Relaxed structures: amorphous Ta0.6Zn0.4O1.9 on GaN

The learned potential PET-MAD made the insulator by melting and quenching. DFT then relaxed each cell, the stacks only partly.

A periodic stack with two interfaces, and hydrogen caps where the channel is cut (Ga120H18N120O85Ta24Zn16), relaxed in r2SCAN:
383
Lattice="9.5674 5.5237 0 -9.5674 5.5237 0 0 0 46.876" pbc="T T T"
Ga 3.162 5.519 0.038
Ga -4.754 8.248 -0.004
Ga -1.598 8.24 -0.004
Ga -6.374 5.53 0.122
Ga -3.245 5.499 0.063
Ga -0.024 5.535 0.112
Ga 1.597 8.302 0.156
N 7.957 4.598 0.546
N -0.019 1.831 0.622
N -3.182 1.86 0.582
N 1.579 4.555 0.615
N 4.753 4.58 0.633
N 3.194 1.859 0.656
N -7.981 4.615 0.699
N -4.809 4.56 0.693
N -1.622 4.634 0.684
N -3.181 7.338 0.696
N -0.003 7.374 0.706
N 3.202 7.35 0.672
Ga -3.188 1.849 2.562
Ga 0 1.842 2.575
Ga 3.191 1.853 2.595
Ga -7.976 4.61 2.627
Ga -4.785 4.593 2.618
Ga -1.602 4.608 2.616
Ga 1.597 4.589 2.584
Ga 4.779 4.595 2.586
Ga 7.972 4.603 2.555
Ga -3.188 7.362 2.611
Ga -0.007 7.367 2.629
Ga 3.199 7.364 2.611
N 0 0 3.237
N -4.784 2.762 3.237
N -1.595 2.762 3.237
N 1.595 2.762 3.237
N 4.784 2.762 3.237
N -6.378 5.524 3.237
N -3.189 5.524 3.237
N 0 5.524 3.237
N 3.189 5.524 3.237
N 6.378 5.524 3.237
N -1.595 8.286 3.237
N 1.595 8.286 3.237
Ga 0 0 5.194
Ga -4.784 2.762 5.194
Ga -1.595 2.762 5.194
Ga 1.595 2.762 5.194
Ga 4.784 2.762 5.194
Ga -6.378 5.524 5.194
Ga -3.189 5.524 5.194
Ga 0 5.524 5.194
Ga 3.189 5.524 5.194
Ga 6.378 5.524 5.194
Ga -1.595 8.286 5.194
Ga 1.595 8.286 5.194
N -3.189 1.841 5.835
N 0 1.841 5.835
N 3.189 1.841 5.835
N -7.973 4.603 5.835
N -4.784 4.603 5.835
N -1.595 4.603 5.835
N 1.595 4.603 5.835
N 4.784 4.603 5.835
N 7.973 4.603 5.835
N -3.189 7.365 5.835
N 0 7.365 5.835
N 3.189 7.365 5.835
Ga -3.189 1.841 7.792
Ga 0 1.841 7.792
Ga 3.189 1.841 7.792
Ga -7.973 4.603 7.792
Ga -4.784 4.603 7.792
Ga -1.595 4.603 7.792
Ga 1.595 4.603 7.792
Ga 4.784 4.603 7.792
Ga 7.973 4.603 7.792
Ga -3.189 7.365 7.792
Ga 0 7.365 7.792
Ga 3.189 7.365 7.792
N 0 0 8.432
N -4.784 2.762 8.432
N -1.595 2.762 8.432
N 1.595 2.762 8.432
N 4.784 2.762 8.432
N -6.378 5.524 8.432
N -3.189 5.524 8.432
N 0 5.524 8.432
N 3.189 5.524 8.432
N 6.378 5.524 8.432
N -1.595 8.286 8.432
N 1.595 8.286 8.432
Ga 0 0 10.389
Ga -4.784 2.762 10.389
Ga -1.595 2.762 10.389
Ga 1.595 2.762 10.389
Ga 4.784 2.762 10.389
Ga -6.378 5.524 10.389
Ga -3.189 5.524 10.389
Ga 0 5.524 10.389
Ga 3.189 5.524 10.389
Ga 6.378 5.524 10.389
Ga -1.595 8.286 10.389
Ga 1.595 8.286 10.389
N -3.189 1.841 11.029
N 0 1.841 11.029
N 3.189 1.841 11.029
N -7.973 4.603 11.029
N -4.784 4.603 11.029
N -1.595 4.603 11.029
N 1.595 4.603 11.029
N 4.784 4.603 11.029
N 7.973 4.603 11.029
N -3.189 7.365 11.029
N 0 7.365 11.029
N 3.189 7.365 11.029
H -3.189 1.841 12.049
H 0 1.841 12.049
H 3.189 1.841 12.049
H -7.973 4.603 12.049
H -1.595 4.603 12.049
H 4.784 4.603 12.049
H -3.189 7.365 12.049
H 0 7.365 12.049
H 3.189 7.365 12.049
H -3.189 1.841 16.009
H 0 1.841 16.009
H 3.189 1.841 16.009
H -7.973 4.603 16.009
H -1.595 4.603 16.009
H 4.784 4.603 16.009
H -3.189 7.365 16.009
H 0 7.365 16.009
H 3.189 7.365 16.009
N -3.189 1.841 17.029
N 0 1.841 17.029
N 3.189 1.841 17.029
N -7.973 4.603 17.029
N -4.784 4.603 17.029
N -1.595 4.603 17.029
N 1.595 4.603 17.029
N 4.784 4.603 17.029
N 7.973 4.603 17.029
N -3.189 7.365 17.029
N 0 7.365 17.029
N 3.189 7.365 17.029
Ga 0 0 17.669
Ga -4.784 2.762 17.669
Ga -1.595 2.762 17.669
Ga 1.595 2.762 17.669
Ga 4.784 2.762 17.669
Ga -6.378 5.524 17.669
Ga -3.189 5.524 17.669
Ga 0 5.524 17.669
Ga 3.189 5.524 17.669
Ga 6.378 5.524 17.669
Ga -1.595 8.286 17.669
Ga 1.595 8.286 17.669
N 0 0 19.626
N -4.784 2.762 19.626
N -1.595 2.762 19.626
N 1.595 2.762 19.626
N 4.784 2.762 19.626
N -6.378 5.524 19.626
N -3.189 5.524 19.626
N 0 5.524 19.626
N 3.189 5.524 19.626
N 6.378 5.524 19.626
N -1.595 8.286 19.626
N 1.595 8.286 19.626
Ga -3.189 1.841 20.266
Ga 0 1.841 20.266
Ga 3.189 1.841 20.266
Ga -7.973 4.603 20.266
Ga -4.784 4.603 20.266
Ga -1.595 4.603 20.266
Ga 1.595 4.603 20.266
Ga 4.784 4.603 20.266
Ga 7.973 4.603 20.266
Ga -3.189 7.365 20.266
Ga 0 7.365 20.266
Ga 3.189 7.365 20.266
N -3.189 1.841 22.223
N 0 1.841 22.223
N 3.189 1.841 22.223
N -7.973 4.603 22.223
N -4.784 4.603 22.223
N -1.595 4.603 22.223
N 1.595 4.603 22.223
N 4.784 4.603 22.223
N 7.973 4.603 22.223
N -3.189 7.365 22.223
N 0 7.365 22.223
N 3.189 7.365 22.223
Ga 0 0 22.863
Ga -4.784 2.762 22.863
Ga -1.595 2.762 22.863
Ga 1.595 2.762 22.863
Ga 4.784 2.762 22.863
Ga -6.378 5.524 22.863
Ga -3.189 5.524 22.863
Ga 0 5.524 22.863
Ga 3.189 5.524 22.863
Ga 6.378 5.524 22.863
Ga -1.595 8.286 22.863
Ga 1.595 8.286 22.863
N 0 0 24.82
N -4.784 2.762 24.82
N -1.595 2.762 24.82
N 1.595 2.762 24.82
N 4.784 2.762 24.82
N -6.378 5.524 24.82
N -3.189 5.524 24.82
N 0 5.524 24.82
N 3.189 5.524 24.82
N 6.378 5.524 24.82
N -1.595 8.286 24.82
N 1.595 8.286 24.82
Ga 3.189 1.843 25.44
Ga 0.006 1.855 25.433
Ga -1.601 10.121 25.434
Ga -3.193 1.844 25.456
Ga -4.773 4.592 25.457
Ga -1.597 4.612 25.466
Ga 1.602 4.607 25.468
Ga 4.784 4.608 25.474
Ga -3.181 7.36 25.48
Ga 0.001 7.375 25.48
Ga 3.181 7.374 25.493
Ga 1.592 10.116 25.473
N 7.97 4.607 27.345
N -3.182 1.853 27.397
N 0.031 1.905 27.363
N -4.771 4.559 27.394
N -1.597 4.631 27.41
N 1.635 4.621 27.415
N 4.804 4.616 27.446
N -6.369 7.354 27.371
N -3.178 7.35 27.434
N 0.001 7.396 27.414
N 3.166 7.393 27.445
N -7.984 4.609 27.45
Ga -0.028 0.06 27.927
Ga -6.35 5.496 27.938
Ga -1.581 2.787 27.966
Ga 1.622 2.79 28.038
Ga 6.426 5.539 28.013
Ga 0.022 5.551 28.015
Ga -4.776 8.274 28.001
Ga -3.22 5.511 28.1
Ga 3.209 5.548 28.079
Ga -1.591 8.303 28.083
Ga 4.786 8.258 28.1
Ga 1.57 8.293 28.175
O -0.347 0.243 29.711
O -1.521 2.785 29.839
O -6.036 5.544 29.799
O 0.069 5.503 29.828
O 1.955 2.704 29.861
O -3.257 5.258 29.927
O 6.485 5.73 29.887
O 3.307 5.78 29.92
O -4.835 8.131 29.853
O -1.656 8.582 29.891
O 4.79 8.112 29.953
O 1.353 8.289 30.032
Zn -1.529 4.742 30.466
Zn -0.066 9.507 30.575
Zn 1.532 6.428 30.737
Ta -6.345 7.154 30.709
Zn -3.315 9.04 30.738
Ta -1.627 1.204 30.934
Zn -4.662 4.295 30.882
Ta 4.703 6.419 31.178
O -7.767 6.205 31.651
O 5.026 4.665 31.919
O 6.404 7.127 31.965
O 8.877 5.416 32.124
O -0.508 2.436 32.251
O -1.47 5.172 32.422
O 1.306 5.291 32.365
O 3.604 7.183 32.399
O -5.432 7.255 32.419
O -2.789 8.072 32.403
O -4.96 4.492 32.85
Ta 0.667 0.963 33.12
Ta 0.153 4.165 33.124
Zn 5.075 3.463 33.386
Ta -1.914 6.821 33.37
O 1.343 2.755 33.782
Zn 4.097 8.233 33.906
Ta -5.396 5.961 34.009
O -7.247 5.848 34.102
O -0.572 7.763 34.144
O -3.303 6.443 34.544
O -0.237 0.325 34.671
O -0.326 4.772 34.845
O -5.417 7.847 34.912
O 6.086 4.151 35.059
O 4.97 6.882 35.209
O 2.631 8.526 35.194
Zn 2.484 3.085 35.368
Zn 0.67 8.436 35.385
O -5.264 4.967 35.668
O 2.291 4.989 35.735
Zn -3.695 7.936 35.968
Ta 6.045 5.65 36.192
Zn 3.209 6.713 36.237
O -1.976 1.26 36.319
Ta -0.131 0.76 36.542
O 0.846 2.363 36.514
O 0.967 10.097 36.546
Ta 0.556 5.181 36.586
O 0.481 6.957 36.692
Ta -6.654 4.32 36.8
O 4.57 5.541 37.487
O -3.591 6.944 37.539
O 7.068 4.576 37.575
O -6.882 6.229 37.62
O 2.965 8.134 37.628
O -0.978 4.612 37.71
O 3.759 2.912 38.216
Zn 1.787 2.469 38.32
O 1.482 4.567 38.266
O -0.415 0.45 38.413
O -5.27 4.616 38.368
Ta -5.088 6.525 38.469
Ta 4.045 4.61 39.18
Ta 7.708 5.044 39.347
Ta -0.329 4.359 39.443
Zn 3.669 8.509 39.369
O 5.765 4.707 39.814
O 0.571 2.723 39.858
O 3.104 6.105 39.97
O 5.279 7.941 40.064
O -1.957 3.917 40.244
O -0.923 9.322 40.249
O -4.858 6.792 40.323
O 0.277 5.92 40.361
O 1.965 8.525 40.465
O 7.7 6.573 40.554
O 3.505 3.552 40.691
Ta 1.779 6.819 41.107
Zn -0.047 1.595 41.298
Ta -2.995 2.56 41.283
Zn 0.465 9.44 41.592
Ta -5.142 7.881 41.894
O -8.916 5.677 42.316
O -1.079 2.892 42.43
O -3.885 3.727 42.542
O 5.816 6.634 42.486
O -3.323 8.24 42.463
O 0.59 7.612 42.603
O 2.685 1.931 42.686
O 2.946 6.718 42.746
O 1.019 4.835 42.978
O -4.661 6.256 43.001
O 4.225 4.195 43.087
O -6.729 4.515 43.077
O -1.839 5.713 43.205
Zn 2.411 3.673 43.711
Ta -0.776 4.296 43.654
Ta 4.666 5.899 43.703
Ta -5.002 4.478 43.869
Ta -7.781 6.052 43.891
Ta -3.07 7.167 44.043
Ta 1.394 6.727 44.114
O 1.661 2.4 44.961
O -9.139 5.525 45.049
O 2.978 5.736 45.032
O 4.597 8.389 44.967
O -1.351 3.311 45.122
O -3.587 5.423 45.103
O 0.144 5.637 45.133
O 5.849 5.622 45.087
O -1.658 7.861 45.073
O -4.39 8.041 45.092
O -6.324 5.565 45.164
O 1.538 8.169 45.2
Ga 1.584 2.699 46.808
Ga -9.551 5.517 46.843
Ga 4.761 8.277 46.826
Ga -1.579 2.81 46.87
Ga 6.332 5.524 46.855
